Relaxed surfaces of BiLiCs2O3 (Pnma)

Miller indices refer to the conventional cell with roughly a = 14.3 Å, b = 6.2 Å, c = 7.8 Å. A slab's termination, or an adsorbate's site, needn't be the most stable one. Unless it was free, the lattice is the bulk crystal's, which may come from another functional.

A (101) slab (8 Bi, 16 Cs, 8 Li and 24 O atoms), relaxed in r2SCAN with the first 24 atoms held:
56
Lattice="6.3638 0 0 0 16.034 0 0 0 27.5028" pbc="T T F"
Li 4.773 8.904 11.117
O 1.591 0.796 11.254
Bi 4.773 13.095 11.428
Cs 4.773 0.65 11.46
Bi 4.773 5.233 11.712
O 4.773 7.26 12.1
Cs 1.591 7.512 12.089
Li 1.591 15.112 12.101
O 3.221 14.169 12.241
O 6.325 14.169 12.241
Cs 1.591 11.418 12.426
Cs 1.591 3.484 12.579
Cs 4.773 14.847 14.924
Cs 4.773 6.914 15.077
O 0.039 4.162 15.262
O 3.143 4.162 15.262
Li 4.773 3.219 15.401
Cs 4.773 10.82 15.414
O 1.591 11.071 15.403
Bi 1.591 13.099 15.791
Cs 1.591 1.647 16.043
Bi 1.591 5.236 16.075
O 4.773 1.502 16.248
Li 1.591 9.428 16.386
Cs 4.773 3.018 8.177
Cs 4.773 11.194 8.37
O 3.202 0.556 8.656
O 6.344 0.556 8.656
Cs 4.773 7.048 8.664
Li 4.773 15.567 8.686
O 1.591 7.34 8.829
Bi 1.591 9.351 8.994
Cs 1.591 14.14 9.165
Bi 1.591 1.61 9.367
O 4.773 13.804 9.485
Li 1.591 5.665 9.668
O 0.02 9.593 10.311
O 3.162 9.593 10.311
O 3.236 5.086 10.365
O 6.31 5.086 10.365
O 0.054 13.245 17.137
O 3.128 13.245 17.137
O 3.202 8.739 17.191
O 6.344 8.739 17.191
Li 4.773 12.666 17.834
O 1.591 4.527 18.018
Bi 4.773 0.687 18.135
Cs 4.773 4.191 18.338
Bi 4.773 8.98 18.509
O 4.773 10.992 18.673
O 0.02 1.741 18.847
O 3.162 1.741 18.847
Li 1.591 2.764 18.817
Cs 1.591 11.283 18.838
Cs 1.591 7.138 19.133
Cs 1.591 15.313 19.325

A (100) slab (4 Bi, 8 Cs, 4 Li and 12 O atoms), relaxed in r2SCAN:
28
Lattice="6.3638 0 0 0 7.6672 0 0 0 28.6448" pbc="T T F"
Cs 1.591 0.183 8.235
Bi 1.591 3.829 8.345
O 0.102 2.599 9.044
O 3.079 2.599 9.044
Li 4.773 2.39 9.841
O 1.591 5.305 9.804
Cs 4.773 5.313 10.048
Cs 1.591 2.282 11.61
Li 1.591 5.281 11.741
O 4.773 2.431 11.758
O 3.22 5.002 12.663
O 6.326 5.002 12.663
Bi 4.773 3.809 13.287
Cs 4.773 7.662 13.383
Cs 1.591 3.828 15.262
Bi 1.591 7.642 15.358
O 0.038 1.168 15.981
O 3.144 1.168 15.981
Li 4.773 1.448 16.903
O 1.591 6.264 16.887
Cs 4.773 6.115 17.034
Cs 1.591 1.479 18.597
O 4.773 1.471 18.841
Li 1.591 6.224 18.804
O 3.284 6.433 19.601
O 6.261 6.433 19.601
Bi 4.773 7.663 20.3
Cs 4.773 4.016 20.41

A (001) slab (8 Bi, 16 Cs, 8 Li and 24 O atoms), relaxed in r2SCAN:
56
Lattice="6.3638 0 0 0 14.0821 0 0 0 31.0462" pbc="T T F"
Cs 4.773 0.184 7.891
O 1.591 0.638 8.364
Li 1.591 12.869 8.497
O 0.006 12.015 9.021
O 3.176 12.015 9.021
Bi 1.591 2.4 9.343
Cs 1.591 9.669 9.708
Cs 4.773 4.329 9.762
Bi 4.773 11.565 10.226
O 0.028 2.097 10.662
O 3.154 2.097 10.662
Li 4.773 1.081 10.995
O 4.773 13.288 11.39
Cs 1.591 13.51 11.378
O 4.773 6.158 12.036
Cs 1.591 6.435 12.026
Li 4.773 8.096 12.194
O 0.046 8.96 12.561
O 3.136 8.96 12.561
Cs 1.591 2.677 13.413
Bi 4.773 4.627 13.421
Bi 1.591 9.565 13.768
Cs 4.773 11.539 13.814
O 3.218 5.22 14.62
O 6.328 5.22 14.62
Li 1.591 6.111 14.996
O 1.591 8.019 15.143
Cs 4.773 7.786 15.203
Cs 4.773 0.745 15.843
O 1.591 0.978 15.903
Li 1.591 13.152 16.05
O 3.218 12.261 16.426
O 6.328 12.261 16.426
Cs 4.773 4.498 17.232
Bi 1.591 2.524 17.278
Cs 1.591 9.718 17.633
Bi 4.773 11.668 17.625
O 0.046 1.919 18.485
O 3.136 1.919 18.485
Li 4.773 1.055 18.852
O 4.773 13.199 19.011
Cs 1.591 13.476 19.02
O 4.773 6.247 19.656
Cs 1.591 6.469 19.668
Li 4.773 8.122 20.052
O 0.028 9.138 20.384
O 3.154 9.138 20.384
Bi 4.773 4.524 20.82
Cs 1.591 2.628 21.339
Cs 4.773 11.37 21.284
Bi 1.591 9.441 21.703
O 0.006 4.974 22.026
O 3.176 4.974 22.026
Li 1.591 5.828 22.549
O 1.591 7.679 22.682
Cs 4.773 7.225 23.155

A (010) slab (8 Bi, 16 Cs, 8 Li and 24 O atoms), relaxed in r2SCAN with the first 24 atoms held:
56
Lattice="7.6672 0 0 0 14.0821 0 0 0 29.0296" pbc="T T F"
O 1.472 0.884 12.924
Bi 0.162 2.479 12.924
Cs 3.921 2.612 12.924
Li 2.439 6.012 12.924
Cs 5.416 6.383 12.924
O 2.362 7.925 12.924
Bi 3.672 9.52 12.924
Cs 7.58 9.653 12.924
Li 1.394 13.053 12.924
Cs 6.084 13.424 12.924
O 6.601 1.924 14.476
O 4.9 8.965 14.476
O 2.768 5.117 14.554
O 1.066 12.158 14.554
Cs 1.583 0.658 16.106
Li 6.273 1.029 16.106
Cs 0.087 4.429 16.106
Bi 3.995 4.562 16.106
O 5.305 6.157 16.106
Cs 2.251 7.699 16.106
Li 5.228 8.07 16.106
Cs 3.746 11.47 16.106
Bi 7.505 11.603 16.106
O 6.195 13.198 16.106
O 0.362 0.203 9.032
O 3.471 7.244 9.032
Cs 7.616 3.624 9.313
Cs 3.884 10.665 9.313
Bi 3.948 5.288 9.429
Bi 7.553 12.329 9.429
Li 6.569 0.633 10.13
O 5.823 5.902 10.079
Li 4.932 7.674 10.13
O 5.677 12.943 10.079
Cs 2.853 0.344 10.203
Cs 0.981 7.385 10.203
O 2.887 5.114 11.212
O 0.946 12.155 11.212
O 6.505 1.945 11.416
O 4.995 8.986 11.416
O 2.672 5.096 17.614
O 1.162 12.137 17.614
O 6.721 1.927 17.817
O 4.78 8.968 17.817
Cs 6.687 6.697 18.827
Cs 4.814 13.738 18.827
Li 2.735 6.408 18.9
Li 1.098 13.449 18.9
O 1.99 1.139 18.95
O 1.844 8.18 18.95
Bi 0.114 1.753 19.6
Bi 3.719 8.794 19.6
Cs 3.783 3.417 19.717
Cs 0.051 10.458 19.717
O 4.196 6.838 19.997
O 7.305 13.879 19.997
